Relaxed point defects in In7As5Te3 (R3m)

Each is one defect in a periodic cell, named by the atoms that it adds and removes. Nearby atoms may have rearranged, and its site needn't be the most stable one. Unless it was free, the lattice is the bulk crystal's, which may come from another functional.

One interstitial As atom (As21In28Te12, charge +2, atomic moments summing to 0.6 μB), loosely relaxed in r2SCAN+rVV10:
61
Lattice="0 9.971 7.0674 8.6351 -4.9855 7.0674 8.6351 4.9855 -7.0674" pbc="T T T"
As 8.608 5.007 -4.804
In 8.646 2.685 -3.669
In 10.638 6.135 -3.666
In 6.609 6.157 -3.603
As 4.312 2.523 -0.965
As 12.944 2.497 -0.957
As 8.62 9.962 -0.961
Te 8.633 2.222 -0.864
Te 11.029 6.354 -0.861
Te 6.179 6.407 -0.762
In 2.19 3.72 0.003
In 6.436 3.725 0.021
In 8.635 7.52 0.02
In 6.516 11.199 -0.005
In 4.221 0.132 0.091
In 12.923 0.08 0.074
In 10.835 3.707 0.06
In 15.027 3.725 0.074
In 10.657 11.236 0.087
As 8.703 0.009 2.235
As 12.98 7.419 2.238
As 2.097 3.691 2.615
As 6.512 3.652 2.644
As 8.732 7.486 2.642
As 6.49 11.309 2.606
As 4.324 0.048 2.697
As 12.961 0.048 2.688
As 10.822 3.722 2.681
As 15.075 3.708 2.688
As 10.754 11.188 2.695
In 8.627 -2.323 3.368
In 6.668 1.106 3.421
In 10.686 1.185 3.446
In 8.641 4.978 3.428
In 12.953 5.111 3.442
In 11.011 8.631 3.423
In 14.961 8.648 3.375
In 4.305 4.748 3.498
As 4.419 7.433 3.461
In 6.692 8.872 3.481
As 4.615 7.356 5.912
As 8.712 4.938 6.083
Te 8.601 -2.702 6.179
Te 6.205 1.408 6.23
Te 10.517 8.877 6.232
Te 15.278 8.861 6.182
Te 11.073 1.398 6.276
Te 12.96 4.673 6.272
Te 6.881 9.161 6.34
Te 4.147 4.402 6.35
Te 1.624 9.029 6.4
In 8.643 2.499 7.104
In 6.648 6.063 7.144
In 10.786 6.222 7.106
As 8.616 2.513 9.723
As 6.474 6.233 9.732
As 10.766 6.235 9.725
In 8.603 0.004 10.523
In 4.283 7.495 10.506
In 12.931 7.504 10.519
In 10.716 3.78 10.646

One interstitial As atom (As21In28Te12, charge -2, atomic moments summing to 0.5 μB), loosely relaxed in r2SCAN+rVV10:
61
Lattice="0 9.971 7.0674 8.6351 -4.9855 7.0674 8.6351 4.9855 -7.0674" pbc="T T T"
As 8.698 5.178 -4.856
In 6.63 6.186 -3.598
In 9.082 3.024 -3.479
Te 7.869 1.467 -1.606
As 13.047 2.472 -0.923
As 8.6 9.98 -0.862
As 4.439 2.553 -0.793
In 10.698 3.693 -0.821
Te 6.278 6.34 -0.753
Te 11.094 6.472 -0.819
In 4.34 0.089 0.148
In 2.252 3.671 0.117
In 8.674 7.536 0.143
In 6.414 11.107 0.14
In 10.716 11.226 0.104
In 12.925 0.066 0.154
In 15.076 3.74 0.173
In 6.661 3.727 0.279
As 8.986 2.495 0.641
As 4.287 7.486 2.315
As 8.649 0.026 2.351
As 12.903 7.523 2.358
As 10.751 3.727 2.508
As 2.176 3.834 2.728
As 6.627 11.228 2.73
As 10.853 11.228 2.698
As 4.354 0.02 2.773
As 12.97 0.017 2.78
As 15.004 3.77 2.789
As 8.628 7.478 2.775
As 6.361 3.799 2.915
In 2.096 1.304 3.435
In 12.776 5.152 3.43
In 6.323 8.678 3.407
In 6.626 1.22 3.521
In 10.691 1.269 3.459
In 17.221 4.981 3.542
In 14.953 8.592 3.524
In 2.305 8.676 3.511
In 10.879 8.69 3.539
In 8.653 -2.288 3.566
In 8.672 4.925 3.586
In 4.272 5.222 3.565
In 4.428 12.421 3.57
Te 12.857 4.725 6.219
Te 11.023 1.328 6.278
Te 4.211 4.633 6.331
As 8.664 4.967 6.256
Te 6.564 8.601 6.299
Te 15.287 8.786 6.319
Te 1.887 8.921 6.331
Te 8.633 -2.79 6.368
Te 6.231 1.418 6.36
Te 10.47 8.925 6.379
In 8.677 2.525 7.229
In 6.458 6.004 7.248
In 10.742 6.258 7.271
As 6.614 6.133 9.844
As 8.641 2.523 9.853
As 10.803 6.253 9.892
In 4.449 7.417 10.542

One interstitial In atom (As20In29Te12, charge +3), loosely relaxed in r2SCAN+rVV10:
61
Lattice="0 9.971 7.0674 8.6351 -4.9855 7.0674 8.6351 4.9855 -7.0674" pbc="T T T"
As 8.666 4.999 -4.828
In 8.638 2.701 -3.624
In 6.68 6.136 -3.588
As 4.367 2.505 -0.918
As 13.002 2.47 -0.931
Te 10.779 6.238 -0.897
As 8.635 10.014 -0.926
Te 8.651 2.261 -0.83
Te 6.175 6.438 -0.798
In 4.323 0.052 0.041
In 6.465 3.773 0.045
In 12.967 0.029 0.092
In 10.902 3.573 0.149
In 15.119 3.573 0.123
In 2.26 3.726 0.066
In 8.519 7.639 0.142
In 6.535 11.222 0.12
In 10.636 11.3 0.141
In 13.011 7.489 0.221
As 8.765 -0.026 2.203
As 4.365 7.519 2.239
As 4.379 0.031 2.666
As 13.016 0.057 2.705
As 6.514 3.736 2.67
As 10.826 3.72 2.736
As 15.16 3.707 2.713
As 2.204 3.759 2.688
As 8.629 7.529 2.729
As 6.523 11.238 2.729
As 10.784 11.265 2.729
As 12.981 7.512 2.791
In 2.098 1.194 3.249
In 6.693 1.165 3.202
In 4.37 5.138 3.244
In 8.72 -2.308 3.435
In 10.718 1.15 3.442
In 6.343 8.691 3.445
In 12.969 -2.457 3.483
In 8.664 5.009 3.474
In 13.005 4.966 3.49
In 2.381 8.664 3.477
In 10.786 8.775 3.529
Te 6.55 1.248 6.128
As 8.708 5.017 6.135
Te 8.718 -2.759 6.224
Te 11.108 1.377 6.231
Te 4.343 5.06 6.165
Te 6.731 8.89 6.24
Te 12.982 4.745 6.288
Te 1.868 8.943 6.267
Te 10.494 8.942 6.339
Te 15.377 8.878 6.292
In 8.816 2.633 7.187
In 6.704 6.284 7.214
In 10.803 6.268 7.159
As 8.727 2.531 9.777
As 10.814 6.216 9.772
As 6.548 6.281 9.802
In 8.669 0.023 10.543
In 4.349 7.505 10.544
In 6.565 3.775 10.561

One interstitial In atom (As20In29Te12, charge +1), relaxed in r2SCAN+rVV10:
61
Lattice="0 9.971 7.0674 8.6351 -4.9855 7.0674 8.6351 4.9855 -7.0674" pbc="T T T"
As 8.67 5.086 -4.902
In 6.664 6.137 -3.604
In 10.656 6.165 -3.614
Te 8.558 2.646 -1.084
As 4.298 2.476 -0.904
As 13.003 2.512 -0.946
As 8.658 9.975 -0.916
Te 6.132 6.427 -0.81
Te 11.003 6.422 -0.807
In 8.561 7.524 0.045
In 4.321 0.033 0.078
In 12.908 0.088 0.109
In 2.214 3.685 0.149
In 15.106 3.724 0.087
In 6.312 3.789 0.126
In 10.938 3.763 0.102
In 6.529 11.174 0.056
In 10.785 11.207 0.056
In 9.937 0.801 0.71
As 13.067 7.455 2.185
As 4.403 7.51 2.313
As 4.298 0.037 2.694
As 10.846 3.734 2.744
As 15.085 3.709 2.709
As 6.472 3.751 2.726
As 8.641 7.496 2.658
As 6.486 11.187 2.67
As 10.791 11.207 2.676
As 12.987 0.027 2.751
As 2.195 3.737 2.757
As 8.626 -0.04 2.866
In 8.614 12.658 3.14
In 10.974 8.608 3.189
In 4.329 5.171 3.436
In 12.97 5.179 3.421
In 6.474 1.245 3.54
In 8.676 5 3.496
In 2.349 8.612 3.477
In 14.987 8.627 3.47
In 6.407 8.661 3.499
In 10.807 1.223 3.707
Te 10.709 8.564 6.033
Te 13.011 4.68 6.2
Te 4.384 4.787 6.24
As 8.631 4.916 6.162
Te 8.661 -2.804 6.334
Te 6.12 1.412 6.349
Te 1.883 8.892 6.278
Te 6.785 8.921 6.317
Te 15.3 8.855 6.276
Te 11.034 1.405 6.479
In 8.549 2.504 7.209
In 10.772 6.009 7.188
In 6.594 6.243 7.158
As 8.656 2.536 9.821
As 6.482 6.185 9.77
As 10.818 6.18 9.789
In 4.334 7.498 10.536
In 8.62 0.003 10.55
In 8.638 7.427 10.597
In 12.98 7.487 10.566

Te in place of one In atom (As20In27Te13, charge +3), loosely relaxed in r2SCAN+rVV10:
60
Lattice="0 9.971 7.0674 8.6351 -4.9855 7.0674 8.6351 4.9855 -7.0674" pbc="T T T"
As 8.728 4.958 -4.815
In 8.59 2.642 -3.611
In 6.768 6.2 -3.574
In 10.716 6.161 -3.637
In 4.347 2.476 -3.483
As 8.611 9.984 -0.959
As 12.914 2.445 -0.88
Te 8.549 2.329 -0.805
As 4.298 2.504 -0.844
Te 11.088 6.358 -0.834
Te 6.187 6.535 -0.782
In 10.815 3.723 0.041
In 15.051 3.707 0.038
In 8.699 7.544 -0.021
In 10.768 11.13 -0.021
In 4.162 0.03 0.055
In 2.18 3.729 0.098
In 6.372 3.859 0.055
In 6.512 11.198 0.072
In 12.819 0.054 0.236
As 12.833 7.549 2.189
As 4.388 7.41 2.253
As 8.971 -0.192 2.498
As 4.328 -0.047 2.661
As 2.184 3.724 2.713
As 10.844 3.722 2.66
As 6.522 3.751 2.661
As 15.08 3.752 2.658
As 8.665 7.511 2.655
As 6.494 11.207 2.69
As 10.78 11.173 2.656
As 13.146 -0.002 2.81
In 6.642 1.15 3.126
In 4.341 5.086 3.431
In 12.941 5.157 3.397
In 14.959 8.652 3.397
In 10.967 1.232 3.523
In 8.714 4.954 3.548
In 2.331 8.488 3.492
In 6.323 8.689 3.456
Te 10.898 8.663 3.616
Te 6.347 1.321 6.019
Te 4.357 4.672 6.234
Te 12.844 4.904 6.212
As 8.656 5.044 6.187
Te 15.132 8.861 6.212
Te 8.634 -2.8 6.318
Te 11.062 1.404 6.318
Te 1.753 8.824 6.284
Te 6.578 8.885 6.26
In 8.633 2.562 7.104
In 6.502 6.226 7.11
Te 10.047 9.157 7.114
In 10.678 6.323 7.303
As 8.608 2.513 9.724
As 6.518 6.2 9.729
As 10.893 6.066 9.877
In 8.625 0.006 10.505
In 8.737 7.339 10.591
In 4.385 7.425 10.616

Te in place of one In atom (As20In27Te13, charge +1), relaxed in r2SCAN+rVV10:
60
Lattice="0 9.971 7.0674 8.6351 -4.9855 7.0674 8.6351 4.9855 -7.0674" pbc="T T T"
As 8.643 4.944 -4.796
In 8.627 2.619 -3.629
In 6.659 6.131 -3.592
In 10.669 6.055 -3.628
As 4.261 2.523 -0.858
As 12.913 2.489 -0.906
As 8.63 9.971 -0.909
Te 8.577 2.247 -0.806
Te 6.222 6.432 -0.779
Te 11.036 6.359 -0.836
In 4.25 0.013 0.139
In 12.917 0.051 0.087
In 15.086 3.637 0.06
In 10.807 3.715 0.094
In 6.429 3.792 0.138
In 8.663 7.539 0.102
In 6.489 11.205 0.096
In 10.75 11.162 0.101
As 12.953 7.477 2.233
As 4.356 7.491 2.27
As 8.713 -0.047 2.379
As 4.359 0.013 2.744
As 12.977 0.066 2.713
As 6.481 3.693 2.744
As 10.809 3.747 2.705
As 15.101 3.688 2.689
As 8.66 7.535 2.72
As 6.454 11.226 2.741
As 10.753 11.163 2.72
As 2.236 3.692 2.766
In 12.973 5.144 3.374
In 4.405 5.182 3.438
In 14.984 8.623 3.377
In 6.362 8.663 3.44
In 8.617 -2.401 3.493
In 6.673 1.131 3.487
In 10.703 1.213 3.496
In 8.641 5.019 3.493
In 2.337 8.614 3.476
In 10.974 8.618 3.495
In 12.924 12.436 3.494
Te 8.471 -3.137 6.245
Te 4.319 4.705 6.23
Te 12.927 4.764 6.2
As 8.612 5.014 6.161
Te 15.293 8.849 6.201
Te 6.284 1.353 6.309
Te 11.268 1.704 6.25
Te 1.859 8.843 6.289
Te 6.658 8.888 6.263
Te 10.48 8.904 6.298
In 8.708 2.559 7.128
Te 10.697 -1.196 7.151
In 6.495 6.223 7.162
In 10.722 6.234 7.153
As 8.674 2.524 9.757
As 6.474 6.209 9.773
As 10.747 6.173 9.78
In 8.61 0.013 10.545
In 12.877 7.52 10.511

As in place of one In atom (As21In27Te12, charge +2), relaxed in r2SCAN+rVV10:
60
Lattice="0 9.971 7.0674 8.6351 -4.9855 7.0674 8.6351 4.9855 -7.0674" pbc="T T T"
As 8.657 4.947 -4.783
In 8.589 2.625 -3.587
In 6.643 6.147 -3.571
In 10.673 6.142 -3.641
As 4.326 2.487 -0.873
As 12.96 2.478 -0.878
As 8.637 9.969 -0.924
Te 8.611 2.261 -0.791
Te 11.068 6.336 -0.828
Te 6.219 6.452 -0.728
In 8.71 7.536 0.045
In 10.779 11.125 0.045
In 4.269 0.035 0.104
In 12.93 0.041 0.104
In 2.214 3.706 0.111
In 10.838 3.702 0.085
In 15.099 3.706 0.076
In 6.419 3.764 0.105
In 6.535 11.181 0.099
As 8.718 -0.045 2.27
As 4.363 7.48 2.284
As 12.74 7.603 2.348
As 4.323 -0.02 2.724
As 12.976 0.029 2.723
As 2.186 3.722 2.729
As 6.494 3.746 2.724
As 10.82 3.709 2.7
As 15.081 3.732 2.699
As 8.748 7.59 2.738
As 10.755 11.065 2.738
As 6.466 11.224 2.714
In 6.638 1.154 3.386
In 4.333 5.136 3.425
In 12.924 5.139 3.404
In 14.967 8.674 3.407
In 12.927 -2.477 3.53
In 8.667 -2.359 3.462
In 10.696 1.156 3.465
In 8.697 4.992 3.54
In 2.316 8.623 3.495
In 6.34 8.699 3.48
As 10.86 8.689 3.518
In 12.981 12.407 3.542
Te 4.363 4.699 6.238
Te 12.941 4.785 6.214
As 8.649 4.987 6.187
Te 15.283 8.832 6.217
Te 8.664 -2.781 6.265
Te 6.237 1.386 6.259
Te 11.059 1.365 6.268
Te 1.84 8.839 6.339
Te 6.668 8.861 6.276
Te 10.394 8.956 6.263
In 8.658 2.52 7.143
In 6.53 6.213 7.152
In 10.744 6.232 7.172
As 8.626 2.522 9.766
As 6.518 6.226 9.767
As 10.783 6.198 9.791
In 8.631 0.003 10.537

As in place of one In atom (As21In27Te12, charge +1, atomic moments summing to 0.6 μB), relaxed in r2SCAN+rVV10:
60
Lattice="0 9.971 7.0674 8.6351 -4.9855 7.0674 8.6351 4.9855 -7.0674" pbc="T T T"
As 8.651 4.962 -4.792
In 8.63 2.623 -3.625
In 10.671 6.141 -3.645
In 6.648 6.158 -3.573
As 4.337 2.481 -0.873
As 12.966 2.466 -0.885
As 8.64 9.967 -0.926
Te 8.635 2.246 -0.816
Te 11.053 6.332 -0.832
Te 6.203 6.428 -0.747
In 8.681 7.524 0.037
In 10.777 11.155 0.037
In 4.295 0.024 0.095
In 12.939 0.03 0.131
In 2.222 3.702 0.114
In 6.443 3.747 0.095
In 10.852 3.694 0.092
In 15.086 3.72 0.08
In 6.535 11.184 0.097
As 8.679 -0.023 2.295
As 4.346 7.477 2.275
As 12.737 7.605 2.305
As 4.326 -0.007 2.718
As 12.988 0.034 2.749
As 2.178 3.727 2.732
As 6.487 3.737 2.718
As 10.821 3.71 2.709
As 15.061 3.743 2.706
As 8.735 7.55 2.691
As 10.783 11.096 2.691
As 6.484 11.214 2.714
In 6.628 1.16 3.427
In 4.334 5.138 3.421
In 12.912 5.179 3.407
In 6.362 8.665 3.443
In 14.925 8.665 3.409
In 12.941 -2.484 3.527
In 8.667 -2.35 3.458
In 10.688 1.151 3.46
In 8.68 4.995 3.523
In 2.309 8.615 3.494
As 10.851 8.693 3.532
Te 4.361 4.712 6.234
Te 12.947 4.769 6.221
As 8.664 4.987 6.182
Te 15.298 8.838 6.223
Te 8.656 -2.762 6.267
Te 6.204 1.403 6.275
Te 11.039 1.363 6.268
Te 6.691 8.848 6.251
Te 1.853 8.863 6.32
Te 10.445 8.926 6.432
In 8.639 2.524 7.147
In 6.544 6.205 7.16
In 10.76 6.229 7.198
As 8.607 2.535 9.772
As 6.518 6.225 9.777
As 10.785 6.186 9.816
In 8.618 0.011 10.534
In 4.334 7.436 10.59

In in place of one Te atom (As20In29Te11, charge +1), relaxed in r2SCAN+rVV10:
60
Lattice="0 9.971 7.0674 8.6351 -4.9855 7.0674 8.6351 4.9855 -7.0674" pbc="T T T"
As 8.731 4.981 -4.807
In 6.684 6.227 -3.76
In 8.636 2.669 -3.621
As 8.611 9.944 -0.953
As 4.351 2.51 -0.911
As 13.114 2.537 -0.929
Te 6.291 6.326 -0.865
Te 8.722 2.243 -0.815
Te 11.101 6.323 -0.823
In 4.303 0.055 0.062
In 12.962 0.082 0.1
In 10.977 3.629 0.104
In 2.207 3.688 0.079
In 6.488 3.654 0.145
In 8.65 7.544 0.102
In 6.506 11.14 0.105
In 10.623 11.262 0.094
As 4.384 7.399 2.195
As 8.709 -0.103 2.265
As 15.16 3.769 2.295
As 4.373 -0.014 2.701
As 13.003 0.047 2.723
As 2.191 3.74 2.71
As 10.838 3.701 2.714
As 8.611 7.443 2.71
As 12.952 7.47 2.713
As 6.52 11.185 2.723
As 10.734 11.186 2.697
As 6.502 3.487 2.817
In 4.415 5.049 3.316
In 10.686 1.136 3.439
In 2.118 1.183 3.371
In 13.08 4.945 3.416
In 2.361 8.543 3.386
In 6.327 8.622 3.419
In 8.619 4.912 3.487
In 10.788 8.682 3.514
In 15.102 8.704 3.546
In 12.907 12.433 3.502
In 6.728 0.843 3.689
As 8.606 4.916 6.15
Te 8.651 -2.8 6.242
Te 12.995 4.614 6.233
Te 4.306 4.997 6.198
Te 1.858 8.914 6.208
Te 6.705 8.893 6.225
Te 10.683 1.382 6.279
Te 15.35 8.826 6.349
Te 10.504 8.852 6.35
In 6.654 -0.755 6.505
In 8.169 2.445 7.117
In 10.792 6.121 7.114
In 5.162 2.374 7.236
In 6.629 6.276 7.203
As 8.626 2.489 9.741
As 10.855 6.118 9.732
As 6.511 6.238 9.808
In 8.579 -0.032 10.499
In 8.756 7.53 10.503
In 12.978 7.48 10.542

In in place of one Te atom (As20In29Te11, charge +3), loosely relaxed in r2SCAN+rVV10:
60
Lattice="0 9.971 7.0674 8.6351 -4.9855 7.0674 8.6351 4.9855 -7.0674" pbc="T T T"
As 8.657 4.935 -4.852
In 10.64 6.142 -3.71
In 8.637 2.632 -3.636
In 6.655 6.072 -3.638
As 4.334 2.481 -0.924
As 12.935 2.473 -0.94
Te 11.022 6.267 -0.867
As 8.652 9.959 -0.93
Te 8.655 2.184 -0.83
Te 6.255 6.359 -0.82
In 4.357 0.039 0.056
In 12.979 -0.005 0.076
In 10.835 3.629 0.12
In 15.009 3.611 0.146
In 2.241 3.691 0.11
In 6.461 3.682 0.056
In 8.637 7.552 0.095
In 6.548 11.175 0.105
In 10.728 11.176 0.096
As 4.37 7.483 2.217
As 8.586 0.027 2.393
As 13.061 7.413 2.407
As 4.295 0.021 2.708
As 12.96 0.026 2.692
As 2.193 3.718 2.721
As 6.446 3.748 2.707
As 10.817 3.716 2.719
As 15.109 3.703 2.734
As 8.644 7.492 2.693
As 6.504 11.201 2.716
As 10.787 11.199 2.694
In 10.914 8.653 3.336
In 8.651 -2.352 3.429
In 6.541 1.209 3.402
In 10.68 1.161 3.428
In 4.318 5.162 3.358
In 2.385 8.649 3.432
In 6.354 8.654 3.432
In 8.643 4.981 3.459
In 12.964 5.04 3.477
In 15.068 8.686 3.476
As 8.64 5.009 6.126
Te 8.619 -2.68 6.249
Te 10.947 1.353 6.249
Te 4.399 4.769 6.2
Te 10.584 8.841 6.181
Te 1.934 8.851 6.248
Te 6.752 8.859 6.238
Te 12.992 4.689 6.266
Te 15.386 8.837 6.264
In 5.309 1.918 6.885
In 10.809 6.206 7.146
In 8.694 2.644 7.213
In 6.591 6.25 7.188
As 8.663 2.511 9.801
As 6.507 6.222 9.787
As 10.775 6.21 9.761
In 8.659 -0.015 10.547
In 4.326 7.473 10.528
In 12.954 7.477 10.537

In in place of one Te atom (As20In29Te11, charge -1), loosely relaxed in r2SCAN+rVV10:
60
Lattice="0 9.971 7.0674 8.6351 -4.9855 7.0674 8.6351 4.9855 -7.0674" pbc="T T T"
As 8.7 4.98 -4.824
In 8.662 2.658 -3.655
In 6.69 6.198 -3.673
As 12.959 2.389 -0.964
As 8.642 9.971 -1.002
As 4.313 2.499 -0.865
Te 8.62 2.273 -0.836
Te 10.977 6.301 -0.846
Te 6.171 6.37 -0.816
In 8.593 7.546 0.037
In 10.724 11.214 0.038
In 12.936 -0.008 0.089
In 10.904 3.621 0.087
In 2.166 3.742 0.07
In 6.565 11.177 0.091
In 4.33 0.071 0.186
In 6.423 3.695 0.192
As 4.354 7.409 2.246
As 8.648 -0.014 2.327
As 15.125 3.727 2.445
As 12.925 7.491 2.568
As 13.036 0.009 2.71
As 2.196 3.717 2.704
As 10.828 3.704 2.704
As 8.643 7.515 2.656
As 6.526 11.188 2.714
As 10.767 11.19 2.658
As 4.522 0.078 2.834
As 6.517 3.513 2.838
In 8.725 -2.384 3.431
In 2.138 1.123 3.352
In 10.732 1.119 3.429
In 8.616 4.995 3.45
In 13.032 5.021 3.423
In 4.421 5.052 3.361
In 2.296 8.548 3.393
In 6.342 8.615 3.408
In 4.349 12.448 3.524
In 10.841 8.696 3.581
In 6.985 0.93 4.185
As 8.733 5.026 6.102
Te 4.363 4.789 6.23
Te 6.657 8.849 6.225
Te 15.346 8.835 6.25
Te 8.563 -2.691 6.255
Te 10.917 1.416 6.251
Te 12.99 4.727 6.257
Te 1.891 8.912 6.252
Te 10.399 8.945 6.424
In 6.306 -0.913 6.735
In 8.242 2.469 6.735
In 5.334 1.891 7.106
In 6.648 6.2 7.158
In 10.798 6.241 7.156
As 8.65 2.487 9.512
As 10.836 6.147 9.777
As 6.526 6.222 9.775
In 8.605 0.018 10.439
In 6.483 3.653 10.485
In 4.3 7.489 10.518

In in place of one Te atom (As20In29Te11, charge -3), relaxed in r2SCAN+rVV10:
60
Lattice="0 9.971 7.0674 8.6351 -4.9855 7.0674 8.6351 4.9855 -7.0674" pbc="T T T"
As 8.627 4.978 -4.752
In 8.696 2.616 -3.664
In 6.628 6.15 -3.54
As 4.334 2.479 -0.906
As 13.083 2.451 -0.923
As 8.701 9.93 -0.884
Te 8.633 2.307 -0.838
Te 10.994 6.337 -0.845
Te 6.015 6.431 -0.742
In 4.264 0.032 0.104
In 12.886 0.044 0.085
In 10.962 3.645 0.057
In 2.202 3.713 0.065
In 6.419 3.763 0.103
In 8.561 7.443 0.055
In 6.581 11.157 0.077
In 10.783 11.295 0.057
As 13.011 7.445 2.209
As 8.559 0.043 2.334
As 4.319 7.49 2.315
As 4.421 -0.003 2.7
As 12.974 0.033 2.714
As 6.53 3.648 2.7
As 15.189 3.647 2.652
As 2.22 3.702 2.701
As 10.85 3.716 2.687
As 8.715 7.524 2.686
As 10.792 11.122 2.688
As 6.51 11.199 2.708
In 13.074 5.072 3.34
In 8.655 -2.318 3.442
In 2.114 1.106 3.368
In 10.652 1.142 3.442
In 4.416 5.095 3.363
In 6.401 8.611 3.403
In 0.019 4.972 3.521
In 8.649 5.016 3.479
In 2.303 8.631 3.528
In 11.04 8.58 3.599
In 6.66 1.138 3.931
As 8.735 4.888 6.144
Te 4.326 4.764 6.218
Te 12.947 4.819 6.198
Te 6.635 8.819 6.229
Te 15.252 8.813 6.2
Te 8.605 -2.722 6.261
Te 10.975 1.387 6.262
Te 1.753 9.019 6.324
Te 10.362 8.97 6.443
In 5.575 1.766 6.51
In 6.494 -0.86 7.018
In 8.307 2.28 7.022
In 6.643 6.134 7.123
In 10.721 6.261 7.152
As 8.751 2.469 9.721
As 6.524 6.195 9.754
As 10.775 6.194 9.782
In 6.462 3.593 10.409
In 4.296 7.448 10.547
In 12.947 7.48 10.551

In in place of one Te atom (As20In29Te11, charge +2, atomic moments summing to 0.6 μB), relaxed in r2SCAN+rVV10:
60
Lattice="0 9.971 7.0674 8.6351 -4.9855 7.0674 8.6351 4.9855 -7.0674" pbc="T T T"
As 8.711 4.955 -4.846
In 6.694 6.141 -3.7
In 8.643 2.656 -3.632
As 4.362 2.465 -0.928
As 13.112 2.62 -0.888
Te 10.904 6.285 -0.851
Te 6.193 6.38 -0.87
As 8.63 9.972 -0.893
Te 8.673 2.208 -0.83
In 4.333 0.012 0.045
In 6.472 3.718 0.042
In 13.018 0.1 0.075
In 10.901 3.617 0.102
In 2.255 3.681 0.065
In 8.55 7.56 0.124
In 6.517 11.194 0.109
In 10.68 11.246 0.124
As 4.379 7.426 2.224
As 8.78 -0.085 2.278
As 15.14 3.737 2.607
As 13.002 7.447 2.646
As 4.353 0.009 2.701
As 13.018 0.027 2.691
As 2.167 3.733 2.694
As 6.487 3.704 2.699
As 10.825 3.706 2.712
As 8.626 7.471 2.728
As 6.52 11.191 2.723
As 10.797 11.228 2.728
In 6.7 1.118 3.168
In 2.071 1.185 3.346
In 4.327 5.089 3.346
In 2.344 8.58 3.371
In 6.336 8.635 3.437
In 10.837 8.699 3.443
In 8.688 -2.408 3.459
In 10.746 1.155 3.46
In 8.656 4.957 3.528
In 13.004 4.973 3.497
As 8.604 4.782 6.177
Te 4.327 4.856 6.217
Te 6.74 8.83 6.24
Te 1.887 8.894 6.202
Te 8.584 -2.659 6.276
Te 10.919 1.369 6.276
Te 12.98 4.671 6.293
Te 10.583 8.845 6.283
Te 15.397 8.858 6.291
In 6.574 -0.811 7.032
In 8.312 2.186 7.028
In 5.002 2.089 7.117
In 10.738 6.123 7.143
In 6.634 6.196 7.169
As 8.651 2.468 9.672
As 6.518 6.219 9.779
As 10.802 6.16 9.759
In 12.967 7.469 10.53
In 8.623 0.007 10.581
In 6.511 3.699 10.561
In 4.353 7.475 10.597

In in place of one Te atom (As20In29Te11, charge -2, atomic moments summing to 0.6 μB), relaxed in r2SCAN+rVV10:
60
Lattice="0 9.971 7.0674 8.6351 -4.9855 7.0674 8.6351 4.9855 -7.0674" pbc="T T T"
As 8.657 4.983 -4.778
In 8.675 2.637 -3.654
In 6.655 6.179 -3.593
As 13.016 2.412 -0.944
As 4.329 2.484 -0.881
As 8.666 9.949 -0.943
Te 8.626 2.286 -0.831
Te 10.974 6.323 -0.839
Te 6.086 6.396 -0.764
In 12.919 0.011 0.089
In 10.932 3.636 0.07
In 2.189 3.721 0.068
In 8.571 7.495 0.051
In 6.569 11.164 0.084
In 10.743 11.256 0.051
In 4.302 0.051 0.159
In 6.423 3.724 0.16
As 8.604 0.016 2.334
As 4.331 7.46 2.288
As 12.965 7.472 2.346
As 15.154 3.685 2.547
As 13.007 0.019 2.713
As 2.201 3.714 2.703
As 10.838 3.711 2.695
As 8.677 7.521 2.677
As 6.516 11.194 2.711
As 10.774 11.156 2.677
As 4.462 0.04 2.783
As 6.512 3.589 2.784
In 8.689 -2.352 3.431
In 2.115 1.124 3.373
In 10.696 1.13 3.433
In 4.404 5.084 3.371
In 13.049 5.059 3.368
In 6.371 8.617 3.414
In 8.635 5.007 3.468
In 2.296 8.595 3.476
In 10.947 8.633 3.575
In 6.809 1.047 4.051
As 8.737 4.965 6.125
Te 4.33 4.786 6.226
Te 12.969 4.775 6.214
Te 6.651 8.836 6.237
Te 15.3 8.817 6.217
Te 8.599 -2.727 6.251
Te 10.979 1.393 6.254
Te 1.822 8.972 6.304
Te 10.392 8.953 6.421
In 5.489 1.817 6.754
In 6.411 -0.917 6.855
In 8.316 2.38 6.864
In 6.637 6.163 7.138
In 10.767 6.251 7.155
As 8.705 2.484 9.62
As 6.522 6.207 9.762
As 10.807 6.173 9.78
In 6.461 3.619 10.438
In 8.62 0.008 10.513
In 4.296 7.464 10.535
In 12.966 7.471 10.576

In in place of one As atom (As19In29Te12, charge -2), relaxed in r2SCAN+rVV10:
60
Lattice="0 9.971 7.0674 8.6351 -4.9855 7.0674 8.6351 4.9855 -7.0674" pbc="T T T"
In 8.588 5.01 -5.779
In 12.878 2.537 -3.572
In 8.6 3.018 -3.645
In 10.317 6 -3.643
In 7.048 5.905 -3.524
As 4.332 2.493 -0.882
As 12.958 2.487 -0.871
As 8.641 9.954 -0.881
Te 8.649 2.264 -0.808
Te 10.999 6.329 -0.806
Te 6.189 6.397 -0.703
In 6.457 3.722 0.149
In 4.308 0.076 0.192
In 12.915 0.066 0.202
In 2.262 3.723 0.204
In 10.838 3.71 0.156
In 15.032 3.735 0.202
In 8.641 7.499 0.151
In 6.541 11.132 0.206
In 10.723 11.184 0.194
As 4.416 7.422 2.135
As 8.635 0.019 2.249
As 12.937 7.473 2.248
As 4.238 0.102 2.809
As 13.065 0.078 2.81
As 15.098 3.606 2.811
As 2.189 3.697 2.816
As 6.458 3.675 2.774
As 10.837 3.713 2.779
As 8.679 7.523 2.775
As 6.528 11.21 2.818
As 10.668 11.231 2.81
In 8.643 -2.337 3.321
In 14.981 8.643 3.322
In 10.696 1.104 3.41
In 4.317 5.146 3.409
In 13.025 5.145 3.405
In 2.411 8.578 3.377
In 6.337 8.643 3.413
In 6.616 1.092 3.489
In 8.637 4.982 3.499
In 10.995 8.678 3.492
Te 8.645 -2.567 6.154
Te 11.005 1.356 6.244
Te 4.304 4.784 6.24
Te 12.961 4.75 6.239
As 8.643 4.979 6.185
Te 1.95 8.842 6.207
Te 6.644 8.837 6.244
Te 15.178 8.75 6.155
Te 6.175 1.406 6.313
Te 10.503 8.901 6.314
In 8.622 2.514 7.156
In 6.525 6.203 7.183
In 10.767 6.229 7.158
As 8.67 2.532 9.778
As 6.451 6.248 9.802
As 10.779 6.182 9.78
In 8.612 -0.001 10.542
In 12.944 7.5 10.541
